Relaxed structures from a DFT study of these cases:
- cleavage on the (010) plane of HfSi2 (Cmcm); C49 structure, axes c < a < b
- the (010) surface of HfSi2 (Cmcm); C49 structure, axes c < a < b

They can include metastable forms, forms that only their symmetry keeps from distorting, and reference structures, such as a clean host or a free molecule. Many lattices were held, and may come from another functional. Learned potentials proposed many of the starting structures, and made any amorphous part.

A slab (6 Hf and 12 Si atoms), relaxed in r2SCAN with the first 4 atoms held:
18
Lattice="3.6416 0 0 0 3.6559 0 0 0 34.4" pbc="T T F"
Hf 0.91 0 15.65
Si 2.731 1.828 16.421
Si 0.91 1.828 17.968
Hf 2.731 0 18.739
Si 0.91 0 6.584
Hf 0.91 1.828 8.468
Si 2.731 0 8.685
Si 0.91 0 10.542
Hf 2.731 1.828 11.416
Si 2.731 0 13.518
Si 0.91 1.828 13.51
Si 0.91 0 20.871
Si 2.731 1.828 20.878
Hf 0.91 1.828 22.972
Si 2.731 0 23.846
Si 0.91 0 25.703
Hf 2.731 1.828 25.921
Si 2.731 0 27.805

A slab (6 Hf and 12 Si atoms), relaxed in r2SCAN with the first 6 atoms held:
18
Lattice="3.6416 0 0 0 3.6559 0 0 0 32.3" pbc="T T F"
Si 2.731 0 13.548
Si 0.91 1.828 13.554
Hf 0.91 0 15.656
Si 2.731 1.828 16.427
Si 0.91 1.828 17.974
Hf 2.731 0 18.745
Si 0.91 0 6.234
Si 2.731 1.828 6.202
Hf 0.91 1.828 8.43
Si 2.731 0 9.038
Si 0.91 0 10.642
Hf 2.731 1.828 11.444
Si 0.91 0 20.875
Si 2.731 1.828 20.887
Hf 0.91 1.828 22.978
Si 2.731 0 23.855
Si 0.91 0 25.722
Hf 2.731 1.828 25.849

A slab (6 Hf and 12 Si atoms), relaxed in r2SCAN with the first 4 atoms held:
18
Lattice="3.6416 0 0 0 3.6559 0 0 0 34.4" pbc="T T F"
Hf 0.91 0 15.649
Si 2.731 1.828 16.42
Si 0.91 1.828 17.967
Hf 2.731 0 18.738
Si 2.731 0 6.916
Hf 0.91 1.828 8.297
Si 2.731 0 9.202
Si 0.91 0 10.643
Hf 2.731 1.828 11.436
Si 2.731 0 13.538
Si 0.91 1.828 13.553
Si 0.91 0 20.849
Si 2.731 1.828 20.834
Hf 0.91 1.828 22.95
Si 2.731 0 23.743
Si 0.91 0 25.184
Hf 2.731 1.828 26.089
Si 0.91 0 27.471

A slab (6 Hf and 12 Si atoms), relaxed in r2SCAN with the first 4 atoms held:
18
Lattice="3.6416 0 0 0 3.6559 0 0 0 32.8" pbc="T T F"
Hf 2.732 0 14.319
Si 0.911 0 16.427
Si 2.732 1.828 16.421
Hf 0.911 1.828 18.528
Si 0.911 0 6.488
Hf 2.732 1.828 7.048
Si 2.732 0 9.13
Si 0.911 1.828 9.143
Hf 0.911 0 11.248
Si 2.732 1.828 11.996
Si 0.911 1.828 13.547
Si 2.732 0 19.3
Si 0.911 0 20.851
Hf 2.732 1.828 21.6
Si 2.732 0 23.705
Si 0.911 1.828 23.717
Hf 0.911 0 25.799
Si 2.732 1.828 26.36

A slab (12 Hf and 24 Si atoms), relaxed in r2SCAN with the first 8 atoms held:
36
Lattice="3.6416 0 0 0 7.3118 0 0 0 32.8" pbc="T T F"
Hf 2.731 0 14.319
Hf 2.731 3.656 14.319
Si 0.91 0 16.427
Si 2.731 1.828 16.421
Si 0.91 3.656 16.427
Si 2.731 5.484 16.421
Hf 0.91 1.828 18.528
Hf 0.91 5.484 18.528
Si 0.91 0 6.506
Si 0.91 3.656 6.506
Hf 2.731 1.828 7.051
Hf 2.731 5.484 7.051
Si 0.91 1.828 9.141
Si 0.91 5.484 9.141
Si 2.731 0 9.152
Si 2.731 3.656 9.152
Hf 0.91 0 11.255
Hf 0.91 3.656 11.255
Si 2.731 1.828 12.005
Si 2.731 5.484 12.005
Si 0.91 1.828 13.557
Si 0.91 5.484 13.557
Si 2.731 0 19.29
Si 2.731 3.656 19.29
Si 0.91 0 20.842
Si 0.91 3.656 20.842
Hf 2.731 1.828 21.593
Hf 2.731 5.484 21.593
Si 2.731 0 23.706
Si 0.91 1.828 23.695
Si 2.731 3.656 23.706
Si 0.91 5.484 23.695
Hf 0.91 0 25.797
Hf 0.91 3.656 25.797
Si 2.731 1.828 26.341
Si 2.731 5.484 26.341

A slab (12 Hf and 24 Si atoms), relaxed in r2SCAN with the first 8 atoms held:
36
Lattice="3.6416 0 0 0 7.3118 0 0 0 34.4" pbc="T T F"
Hf 0.91 0 15.656
Hf 0.91 3.656 15.656
Si 2.731 1.828 16.427
Si 2.731 5.484 16.427
Si 0.91 1.828 17.974
Si 0.91 5.484 17.974
Hf 2.731 0 18.745
Hf 2.731 3.656 18.745
Si 2.731 5.232 6.194
Si 0.91 3.79 6.295
Si 2.731 0.113 6.853
Hf 0.91 1.77 8.229
Hf 0.91 5.57 8.448
Si 2.731 3.652 8.82
Si 2.731 0.045 9.275
Si 0.91 3.632 10.461
Si 0.91 0.016 10.759
Hf 2.731 1.866 11.432
Hf 2.731 5.46 11.439
Si 0.91 1.836 13.54
Si 2.731 3.659 13.544
Si 0.91 5.481 13.538
Si 2.731 7.302 13.544
Si 0.91 3.657 20.849
Si 0.91 0.002 20.861
Si 2.731 1.834 20.872
Si 2.731 5.477 20.872
Hf 0.91 1.867 22.975
Hf 0.91 5.445 22.976
Si 2.731 0 23.638
Si 2.731 3.656 23.964
Si 0.91 0.001 25.077
Si 0.91 3.657 25.658
Hf 2.731 1.7 25.977
Hf 2.731 5.614 25.978
Si 0.91 0.002 27.388

A slab (12 Hf and 24 Si atoms), relaxed in r2SCAN with the first 8 atoms held:
36
Lattice="0 3.6559 0 -7.2833 0 0 0 0 32.8" pbc="T T F"
Hf -4.552 0 14.319
Hf -0.91 0 14.319
Si -6.373 0 16.427
Si -2.731 0 16.427
Si -4.552 1.828 16.421
Si -0.91 1.828 16.421
Hf -6.373 1.828 18.528
Hf -2.731 1.828 18.528
Si -6.373 0 6.494
Si -2.731 0 6.494
Hf -4.552 1.828 7.058
Hf -0.91 1.828 7.058
Si -4.552 0 9.139
Si -0.91 0 9.139
Si -6.373 1.828 9.156
Si -2.731 1.828 9.156
Hf -6.373 0 11.259
Hf -2.731 0 11.259
Si -4.552 1.828 12.015
Si -0.91 1.828 12.015
Si -6.373 1.828 13.556
Si -2.731 1.828 13.556
Si -4.552 0 19.291
Si -0.91 0 19.291
Si -6.373 0 20.832
Si -2.731 0 20.832
Hf -4.552 1.828 21.588
Hf -0.91 1.828 21.588
Si -4.552 0 23.691
Si -0.91 0 23.691
Si -6.373 1.828 23.708
Si -2.731 1.828 23.708
Hf -6.373 0 25.79
Hf -2.731 0 25.79
Si -4.552 1.828 26.353
Si -0.91 1.828 26.353

A slab (12 Hf and 24 Si atoms), relaxed in r2SCAN with the first 8 atoms held:
36
Lattice="0 3.6559 0 -7.2833 0 0 0 0 34.4" pbc="T T F"
Hf -6.373 0 15.656
Hf -2.731 0 15.656
Si -4.552 1.828 16.427
Si -0.91 1.828 16.427
Si -6.373 1.828 17.974
Si -2.731 1.828 17.974
Hf -4.552 0 18.745
Hf -0.91 0 18.745
Si -2.465 0 6.249
Si -1.031 1.828 6.326
Si -4.679 0 6.881
Hf -6.327 1.828 8.293
Hf -2.789 1.828 8.483
Si -0.897 0 8.93
Si -4.563 0 9.272
Si -6.414 0 10.617
Si -2.685 0 10.66
Hf -0.896 1.828 11.432
Hf -4.55 1.828 11.456
Si -4.555 0 13.542
Si -0.909 0 13.54
Si -6.377 1.828 13.556
Si -2.73 1.828 13.554
Si -6.374 0 20.884
Si -2.731 0 20.862
Si -4.557 1.828 20.865
Si -0.908 1.828 20.866
Hf -2.733 1.828 22.939
Hf -6.376 1.828 22.974
Si -4.44 0 23.87
Si -1.026 0 23.872
Si -6.373 0 25.106
Si -2.729 0 25.836
Hf -4.636 1.828 25.999
Hf -0.824 1.828 26.003
Si -6.37 0 27.429
